Relaxed structures: Pna21 ZnGeN2(100) on Pna21 MgSiN2(100)

1 cell of ZnGeN2(100) on 1 of MgSiN2(100), with [001] along [001]; the film is strained by +0.4% and −4.0% in the plane and +1.1% along its normal. The learned potential PET-MAD placed the film on the substrate, for up to three pairs of terminations. DFT then relaxed up to 6 Å on each side of the interface, with the rest of the substrate held and the rest of the film rigid, and the same atoms of each slab alone.

The interface (14 Ge, 14 Mg, 56 N, 14 Si and 14 Zn atoms), relaxed in r2SCAN+rVV10:
112
Lattice="4.9739 0 0 0 6.4453 0 0 0 50.4" pbc="T T F"
N 0.395 5.487 7.17
Mg 2.405 5.611 7.217
N 0.695 2.598 7.517
Si 2.312 2.469 7.732
N 3.196 3.856 7.961
Si 4.957 4.114 8.023
Mg 4.969 0.757 8.068
N 2.885 0.973 8.267
N 0.364 4.202 9.79
Si 2.409 0.785 9.997
Mg 2.485 4.057 9.967
N 0.696 0.611 10.083
N 3.193 5.838 10.612
Si 4.924 5.625 10.705
Mg 4.971 2.423 10.77
N 2.866 2.216 10.902
N 0.383 5.444 12.397
Mg 2.485 5.654 12.529
Si 2.422 2.414 12.6
N 0.694 2.606 12.713
N 3.18 3.839 13.227
Si 4.909 4.031 13.34
Mg 4.971 0.792 13.411
N 2.87 1.001 13.543
N 0.383 4.224 15.028
Si 2.422 0.809 15.231
Mg 2.485 4.014 15.16
N 0.694 0.616 15.344
N 3.18 5.829 15.858
Mg 4.971 2.431 16.042
Si 4.909 5.637 15.97
N 2.87 2.221 16.174
N 0.383 5.444 17.658
Mg 2.485 5.654 17.79
Si 2.422 2.414 17.861
N 0.694 2.606 17.974
N 3.18 3.839 18.488
Si 4.909 4.031 18.601
Mg 4.971 0.792 18.672
N 2.87 1.001 18.804
N 0.382 4.228 20.285
Mg 2.479 4.019 20.411
Si 2.422 0.81 20.494
N 0.694 0.613 20.61
N 3.179 5.828 21.117
Si 4.907 5.633 21.237
Mg 4.968 2.435 21.288
N 2.87 2.234 21.422
N 0.37 5.43 22.928
Mg 2.47 5.62 23.047
Si 2.414 2.413 23.11
N 0.691 2.611 23.209
N 3.174 3.823 23.782
Mg 4.953 0.811 23.901
Si 4.905 4.012 23.87
N 2.872 0.971 23.986
N 0.411 4.169 25.553
Zn 2.419 4.017 25.685
N 0.566 0.731 25.849
Ge 2.396 0.847 25.772
N 3.048 5.74 26.523
Zn 4.91 2.475 26.614
Ge 4.885 5.636 26.587
N 2.913 2.349 26.723
N 0.418 5.539 28.366
Ge 2.393 2.427 28.497
N 0.559 2.527 28.542
Zn 2.413 5.666 28.452
N 3.046 3.952 29.285
Ge 4.878 4.049 29.339
Zn 4.903 0.799 29.358
N 2.905 0.92 29.452
N 0.419 4.139 31.113
Ge 2.393 0.828 31.232
Zn 2.412 4.026 31.203
N 0.559 0.724 31.288
N 3.046 5.747 32.025
Zn 4.899 2.443 32.113
Ge 4.881 5.642 32.082
N 2.907 2.33 32.201
N 0.419 5.554 33.864
Ge 2.394 2.421 33.982
N 0.559 2.524 34.038
Zn 2.413 5.667 33.952
N 3.046 3.947 34.777
Ge 4.88 4.051 34.83
Zn 4.899 0.805 34.862
N 2.905 0.918 34.949
N 0.419 4.139 36.612
Ge 2.393 0.828 36.731
Zn 2.412 4.026 36.702
N 0.559 0.724 36.787
N 3.046 5.747 37.524
Zn 4.899 2.443 37.611
Ge 4.881 5.642 37.581
N 2.907 2.33 37.7
N 0.424 5.555 39.363
Ge 2.415 2.41 39.493
N 0.574 2.514 39.528
Zn 2.417 5.676 39.462
Zn 4.884 0.82 40.312
N 3.044 3.953 40.271
Ge 4.869 4.035 40.274
N 2.894 0.907 40.466
N 0.439 4.146 42.089
N 0.586 0.781 42.325
Ge 2.431 0.924 42.325
Zn 2.407 3.987 42.302
Ge 4.759 5.694 42.735
Zn 4.733 2.466 42.96
N 3.037 5.75 42.995
N 2.877 2.375 43.25

The strained slab of Pna21 ZnGeN2(100) alone (14 Ge, 28 N and 14 Zn atoms), relaxed in r2SCAN+rVV10:
56
Lattice="4.9739 0 0 0 6.4453 0 0 0 30.72" pbc="T T F"
N 0.389 4.089 6.508
N 0.544 0.725 6.782
Zn 2.255 4.003 6.796
Ge 2.272 0.775 7.012
Ge 4.917 5.544 7.434
Zn 4.898 2.481 7.461
N 3.071 5.688 7.459
N 2.928 2.322 7.678
N 0.407 5.562 9.303
Ge 2.378 2.433 9.484
N 0.556 2.52 9.501
Zn 2.396 5.653 9.451
N 3.057 3.954 10.236
Zn 4.905 0.796 10.296
Ge 4.897 4.062 10.271
N 2.908 0.918 10.404
N 0.417 4.14 12.066
N 0.557 0.725 12.241
Ge 2.392 0.828 12.185
Zn 2.411 4.027 12.155
Ge 4.879 5.643 13.034
N 3.045 5.747 12.977
Zn 4.897 2.444 13.065
N 2.905 2.33 13.154
N 0.418 5.555 14.816
Ge 2.392 2.422 14.935
Zn 2.411 5.668 14.904
N 0.558 2.525 14.991
N 3.044 3.947 15.729
Zn 4.897 0.806 15.815
Ge 4.879 4.052 15.783
N 2.904 0.919 15.902
N 0.417 4.14 17.565
N 0.557 0.725 17.74
Ge 2.392 0.828 17.684
Zn 2.411 4.027 17.654
Ge 4.879 5.643 18.534
N 3.045 5.747 18.476
Zn 4.897 2.444 18.564
N 2.905 2.33 18.653
N 0.422 5.556 20.316
Ge 2.413 2.411 20.446
Zn 2.416 5.677 20.415
N 0.573 2.515 20.481
N 3.042 3.953 21.224
Ge 4.868 4.036 21.227
Zn 4.882 0.821 21.265
N 2.893 0.907 21.418
N 0.437 4.147 23.042
N 0.584 0.782 23.278
Ge 2.429 0.925 23.278
Zn 2.405 3.987 23.255
Ge 4.757 5.695 23.688
Zn 4.731 2.467 23.913
N 3.035 5.751 23.948
N 2.875 2.376 24.203
